Relaxed structures: Fm-3m BaF2(111) on Pnma YCuS2(100)

3 cells of BaF2(111) on 2 of YCuS2(100), with [11-2] along [011]; the film is strained by +4.3% and −4.6% in the plane and +0.4% along its normal. The learned potential PET-MAD placed the film on the substrate, for up to three pairs of terminations. DFT then relaxed up to 6 Å on each side of the interface, with the rest of the substrate held and the rest of the film rigid, and the same atoms of each slab alone.

The interface (18 Ba, 12 Cu, 36 F, 24 S and 12 Y atoms), relaxed in r2SCAN+rVV10:
102
Lattice="3.9301 6.2292 0 -3.9301 6.2292 0 0 0 53.76" pbc="T T F"
S -0.979 4.713 6.838
S 2.951 4.713 6.838
Y -2.945 6.043 7.894
Y 0.985 6.043 7.894
Cu -0.97 3.857 8.943
Cu -0.97 10.087 8.943
S -0.983 7.739 9.046
S 2.947 7.739 9.046
Cu 0.983 2.311 10.17
S 0.985 4.642 10.155
Cu 0.983 8.54 10.17
S 0.985 10.871 10.155
Y -0.982 6.207 11.379
Y 2.949 6.207 11.379
S -2.948 7.721 12.311
S 0.983 7.721 12.311
S -0.983 4.606 13.542
S -0.982 10.835 13.542
Y 0.983 3.086 14.483
Y 0.983 9.316 14.483
Cu -0.983 5.463 15.658
Cu 2.948 5.463 15.658
S -0.983 1.57 15.762
S -0.982 7.799 15.762
S 0.983 4.659 16.79
S 0.983 10.888 16.79
Cu -2.948 6.995 16.894
Cu 0.983 6.995 16.894
Y -0.983 3.143 18.07
Y -0.982 9.372 18.07
S 0.983 1.623 19.01
S 0.983 7.852 19.01
S -0.983 4.738 20.241
S 2.948 4.738 20.241
Y -2.944 6.258 21.177
Y 0.981 6.255 21.179
S -0.958 1.564 22.396
Cu -0.979 3.911 22.37
S -1.002 7.792 22.445
Cu -0.985 10.13 22.372
Cu 0.995 8.627 23.379
S -2.922 4.741 23.512
S 0.964 4.675 23.518
Cu 0.968 2.315 23.622
Y 2.916 6.236 24.733
Y -0.927 6.289 24.809
S 1.04 7.936 25.539
S -2.968 7.707 25.778
F 2.772 4.912 26.434
F -0.726 5.427 26.847
Ba 0.936 3.594 28.17
Ba -3.206 5.344 28.249
Ba 0.483 7.647 28.456
F -1.627 3.329 28.925
F -2.06 7.456 29.032
F 2.105 5.851 29.055
F -0.633 9.71 29.366
F 0.688 3.505 30.779
F -3.096 5.549 30.86
F 0.754 7.557 30.996
Ba -1.814 3.452 31.748
Ba 2.175 5.487 31.733
Ba -1.827 7.659 31.755
F -0.437 1.377 32.651
F -0.437 5.529 32.651
F -0.437 9.682 32.651
F -1.835 3.454 34.411
F 2.095 5.53 34.411
F -1.835 7.607 34.411
Ba -0.481 1.377 35.316
Ba -0.481 5.53 35.316
Ba -0.481 9.683 35.316
F 0.873 3.453 36.221
F -3.057 5.529 36.221
F 0.873 7.606 36.221
F -0.525 1.377 37.981
F -0.525 5.53 37.981
F -0.525 9.683 37.981
Ba 0.829 3.454 38.886
Ba -3.101 5.53 38.886
Ba 0.829 7.606 38.886
F -1.747 3.453 39.79
F 2.183 5.529 39.79
F -1.747 7.606 39.79
F 0.785 3.454 41.551
F -3.145 5.53 41.551
F 0.785 7.607 41.551
Ba -1.782 3.453 42.466
Ba 2.148 5.529 42.466
Ba -1.782 7.606 42.466
F -0.414 1.379 43.39
F -0.414 5.532 43.39
F -0.414 9.684 43.39
F -1.813 3.453 45.109
F 2.117 5.529 45.109
F -1.813 7.605 45.109
Ba -0.46 1.376 46.032
Ba -0.46 5.529 46.032
Ba -0.46 9.681 46.032
F 0.881 3.455 46.871
F -3.049 5.532 46.871
F 0.881 7.608 46.871

The strained slab of Fm-3m BaF2(111) alone (18 Ba and 36 F atoms), relaxed in r2SCAN+rVV10:
54
Lattice="3.9301 6.2292 0 -3.9301 6.2292 0 0 0 33.6" pbc="T T F"
F -0.508 1.345 7.032
F -0.51 5.499 7.03
F -0.509 9.648 7.031
Ba 0.826 3.421 7.871
Ba -3.104 5.498 7.871
Ba 0.825 7.575 7.87
F -1.746 3.422 8.794
F 2.183 5.497 8.793
F -1.745 7.575 8.791
F 0.79 3.424 10.512
F -3.143 5.505 10.512
F 0.786 7.58 10.512
Ba -1.781 3.427 11.437
Ba 2.149 5.504 11.437
Ba -1.78 7.582 11.437
F -0.411 1.352 12.351
F -0.411 5.505 12.351
F -0.411 9.658 12.351
F -1.809 3.429 14.111
F 2.121 5.505 14.111
F -1.809 7.582 14.111
Ba -0.455 1.352 15.016
Ba -0.455 5.505 15.016
Ba -0.455 9.658 15.016
F 0.899 3.428 15.92
F -3.031 5.505 15.92
F 0.899 7.581 15.92
F -0.499 1.353 17.681
F -0.499 5.505 17.681
F -0.499 9.658 17.681
Ba 0.855 3.429 18.586
Ba -3.075 5.505 18.586
Ba 0.855 7.581 18.586
F -1.721 3.428 19.49
F 2.209 5.505 19.49
F -1.721 7.581 19.49
F 0.811 3.429 21.25
F -3.119 5.505 21.25
F 0.811 7.582 21.25
Ba -1.756 3.428 22.166
Ba 2.174 5.505 22.166
Ba -1.756 7.581 22.166
F -0.388 1.354 23.09
F -0.388 5.507 23.09
F -0.388 9.659 23.09
F -1.787 3.428 24.808
F 2.143 5.504 24.808
F -1.787 7.581 24.808
Ba -0.434 1.351 25.731
Ba -0.434 5.504 25.731
Ba -0.434 9.657 25.731
F 0.907 3.43 26.57
F -3.023 5.507 26.57
F 0.907 7.583 26.57
